Relaxed structures: RbFeS2O8

One point defect at a time was put into RbFeS2O8: O vacancy (4-fold site); Fe-on-S antisite; Fe interstitial. The perfect cell has 36 atoms. Its lattice was held, and the atoms relaxed.

A neutral O vacancy (4-fold site) in RbFeS2O8 (P-3), 36-atom cell, spin-polarized, not the ground state, relaxed in r2SCAN:
{"group": "R3", "cell": {"a": 8.447, "c": 24.911}, "sites": [["Fe", "9b", 0.0014, 0.3302, 0.1661], ["O", "3a", 0, 0, 0.3742], ["O", "3a", 0, 0, 0.7072], ["O", "9b", 0.0077, 0.6678, 0.6267], ["O", "9b", 0.0724, 0.1897, 0.7855], ["O", "9b", 0.0729, 0.1913, 0.1183], ["O", "9b", 0.0732, 0.1896, 0.4527], ["O", "9b", 0.1888, 0.7848, 0.2162], ["O", "9b", 0.1894, 0.7851, 0.8817], ["O", "9b", 0.1903, 0.7851, 0.5471], ["Rb", "9b", 0.0003, 0.3452, 0.9991], ["S", "3a", 0, 0, 0.095], ["S", "3a", 0, 0, 0.4326], ["S", "3a", 0, 0, 0.7656], ["S", "9b", 0.0029, 0.6674, 0.5682]]}

A neutral O vacancy (4-fold site) in RbFeS2O8 (P-3), 36-atom cell, spin-polarized, not the ground state, relaxed in PBEsol:
{"group": "R3", "cell": {"a": 8.471, "c": 24.98}, "sites": [["Fe", "9b", 0.0044, 0.3365, 0.5005], ["O", "3a", 0, 0, 0.2929], ["O", "3a", 0, 0, 0.6258], ["O", "9b", 0.0009, 0.6755, 0.0399], ["O", "9b", 0.0697, 0.5471, 0.1169], ["O", "9b", 0.0703, 0.547, 0.4518], ["O", "9b", 0.0712, 0.5473, 0.7866], ["O", "9b", 0.1901, 0.0726, 0.5471], ["O", "9b", 0.1903, 0.072, 0.2144], ["O", "9b", 0.1921, 0.0732, 0.8812], ["Rb", "9b", 0.0157, 0.3336, 0.3351], ["S", "3a", 0, 0, 0.2342], ["S", "3a", 0, 0, 0.5671], ["S", "3a", 0, 0, 0.9043], ["S", "9b", 0.0007, 0.6698, 0.0986]]}

A neutral O vacancy (4-fold site) in RbFeS2O8 (P-3), 36-atom cell, spin-polarized, not the ground state, relaxed in r2SCAN+rVV10:
{"group": "R3", "cell": {"a": 8.38, "c": 24.355}, "sites": [["Fe", "9b", 0.0015, 0.33, 0.8327], ["O", "3a", 0, 0, 0.0381], ["O", "3a", 0, 0, 0.371], ["O", "9b", 0.0075, 0.6677, 0.2961], ["O", "9b", 0.0764, 0.1918, 0.4511], ["O", "9b", 0.0765, 0.1933, 0.7833], ["O", "9b", 0.0772, 0.1916, 0.1184], ["O", "9b", 0.1909, 0.7829, 0.8837], ["O", "9b", 0.1913, 0.783, 0.5492], ["O", "9b", 0.1924, 0.7833, 0.2147], ["Rb", "9b", 0.0004, 0.3421, 0.6663], ["S", "3a", 0, 0, 0.0978], ["S", "3a", 0, 0, 0.4307], ["S", "3a", 0, 0, 0.7595], ["S", "9b", 0.0029, 0.6675, 0.2363]]}

A neutral Fe-on-S antisite in RbFeS2O8 (P-3), 36-atom cell, spin-polarized, not the ground state, relaxed in r2SCAN:
{"group": "R3", "cell": {"a": 8.447, "c": 24.911}, "sites": [["Fe", "3a", 0, 0, 0.0957], ["Fe", "9b", 0.002, 0.3386, 0.1671], ["O", "3a", 0, 0, 0.0313], ["O", "3a", 0, 0, 0.3754], ["O", "3a", 0, 0, 0.7075], ["O", "9b", 0.0067, 0.6715, 0.9599], ["O", "9b", 0.0709, 0.1892, 0.786], ["O", "9b", 0.0786, 0.2111, 0.1173], ["O", "9b", 0.0828, 0.1905, 0.4542], ["O", "9b", 0.1887, 0.7828, 0.5486], ["O", "9b", 0.1902, 0.785, 0.2159], ["O", "9b", 0.1903, 0.7831, 0.8799], ["Rb", "9b", 0.0057, 0.3345, 0.3331], ["S", "3a", 0, 0, 0.4337], ["S", "3a", 0, 0, 0.7658], ["S", "9b", 0.0028, 0.6679, 0.9016]]}

A neutral Fe-on-S antisite in RbFeS2O8 (P-3), 36-atom cell, spin-polarized, not the ground state, relaxed in PBEsol:
{"group": "R3", "cell": {"a": 8.471, "c": 24.98}, "sites": [["Fe", "3a", 0, 0, 0.9037], ["Fe", "9b", 0.0063, 0.3361, 0.1665], ["O", "3a", 0, 0, 0.2925], ["O", "3a", 0, 0, 0.6245], ["O", "3a", 0, 0, 0.9684], ["O", "9b", 0.0021, 0.663, 0.3736], ["O", "9b", 0.0715, 0.5475, 0.118], ["O", "9b", 0.0718, 0.5491, 0.785], ["O", "9b", 0.0729, 0.5489, 0.4536], ["O", "9b", 0.1896, 0.0706, 0.2138], ["O", "9b", 0.1912, 0.0843, 0.5455], ["O", "9b", 0.1959, 0.4562, 0.5486], ["Rb", "9b", 0.001, 0.3377, 0.0002], ["S", "3a", 0, 0, 0.2339], ["S", "3a", 0, 0, 0.566], ["S", "9b", 0.0012, 0.6694, 0.7655]]}

A neutral Fe-on-S antisite in RbFeS2O8 (P-3), 36-atom cell, spin-polarized, not the ground state, relaxed in r2SCAN+rVV10:
{"group": "R3", "cell": {"a": 8.38, "c": 24.355}, "sites": [["Fe", "3a", 0, 0, 0.7608], ["Fe", "9b", 0.0022, 0.3385, 0.8337], ["O", "3a", 0, 0, 0.0393], ["O", "3a", 0, 0, 0.3714], ["O", "3a", 0, 0, 0.6951], ["O", "9b", 0.0065, 0.6718, 0.6293], ["O", "9b", 0.0748, 0.1913, 0.4517], ["O", "9b", 0.0831, 0.2135, 0.7829], ["O", "9b", 0.0865, 0.1924, 0.1198], ["O", "9b", 0.1908, 0.781, 0.2162], ["O", "9b", 0.1921, 0.783, 0.8837], ["O", "9b", 0.1923, 0.7812, 0.5475], ["Rb", "9b", 0.0057, 0.3346, 0.9999], ["S", "3a", 0, 0, 0.0988], ["S", "3a", 0, 0, 0.431], ["S", "9b", 0.0027, 0.6681, 0.5698]]}

A neutral Fe interstitial in RbFeS2O8 (P-3), 36-atom cell, spin-polarized, not the ground state, relaxed in r2SCAN:
{"group": "R3", "cell": {"a": 8.447, "c": 24.911}, "sites": [["Fe", "3a", 0, 0, 0.2708], ["Fe", "9b", 0.0022, 0.3275, 0.4975], ["O", "3a", 0, 0, 0.0402], ["O", "3a", 0, 0, 0.3572], ["O", "3a", 0, 0, 0.7106], ["O", "9b", 0.0329, 0.6973, 0.2959], ["O", "9b", 0.0688, 0.1893, 0.4367], ["O", "9b", 0.0771, 0.1899, 0.7891], ["O", "9b", 0.0792, 0.1905, 0.1184], ["O", "9b", 0.1814, 0.7714, 0.5535], ["O", "9b", 0.1929, 0.7808, 0.2115], ["O", "9b", 0.2003, 0.7729, 0.8896], ["Rb", "9b", 0.0333, 0.3367, 0.6737], ["S", "3a", 0, 0, 0.0991], ["S", "3a", 0, 0, 0.4179], ["S", "3a", 0, 0, 0.769], ["S", "9b", 0.0117, 0.6762, 0.2376]]}

A neutral Fe interstitial in RbFeS2O8 (P-3), 36-atom cell, spin-polarized, not the ground state, relaxed in PBEsol:
{"group": "R3", "cell": {"a": 8.471, "c": 24.98}, "sites": [["Fe", "3a", 0, 0, 0.7311], ["Fe", "9b", 0.0114, 0.3413, 0.1696], ["O", "3a", 0, 0, 0.2895], ["O", "3a", 0, 0, 0.6451], ["O", "3a", 0, 0, 0.9577], ["O", "9b", 0.017, 0.649, 0.0371], ["O", "9b", 0.0744, 0.5628, 0.7834], ["O", "9b", 0.0793, 0.5474, 0.1208], ["O", "9b", 0.0968, 0.5642, 0.4415], ["O", "9b", 0.1889, 0.0638, 0.5653], ["O", "9b", 0.1903, 0.0737, 0.2109], ["O", "9b", 0.1912, 0.0804, 0.8791], ["Rb", "9b", 0.0031, 0.364, 0.6591], ["S", "3a", 0, 0, 0.231], ["S", "3a", 0, 0, 0.5841], ["S", "3a", 0, 0, 0.8987], ["S", "9b", 0.0061, 0.6572, 0.0956]]}

A neutral Fe interstitial in RbFeS2O8 (P-3), 36-atom cell, spin-polarized, not the ground state, relaxed in r2SCAN+rVV10:
{"group": "R3", "cell": {"a": 8.38, "c": 24.355}, "sites": [["Fe", "3a", 0, 0, 0.9379], ["Fe", "9b", 0.0022, 0.3289, 0.1644], ["O", "3a", 0, 0, 0.0234], ["O", "3a", 0, 0, 0.3737], ["O", "3a", 0, 0, 0.7042], ["O", "9b", 0.0014, 0.6403, 0.6318], ["O", "9b", 0.0749, 0.1917, 0.1044], ["O", "9b", 0.0811, 0.1919, 0.454], ["O", "9b", 0.0836, 0.1926, 0.7842], ["O", "9b", 0.1855, 0.7715, 0.2209], ["O", "9b", 0.1937, 0.7787, 0.8798], ["O", "9b", 0.2012, 0.7741, 0.5559], ["Rb", "9b", 0.0308, 0.3379, 0.3392], ["S", "3a", 0, 0, 0.0854], ["S", "3a", 0, 0, 0.4334], ["S", "3a", 0, 0, 0.7643], ["S", "9b", 0.0094, 0.6738, 0.9054]]}
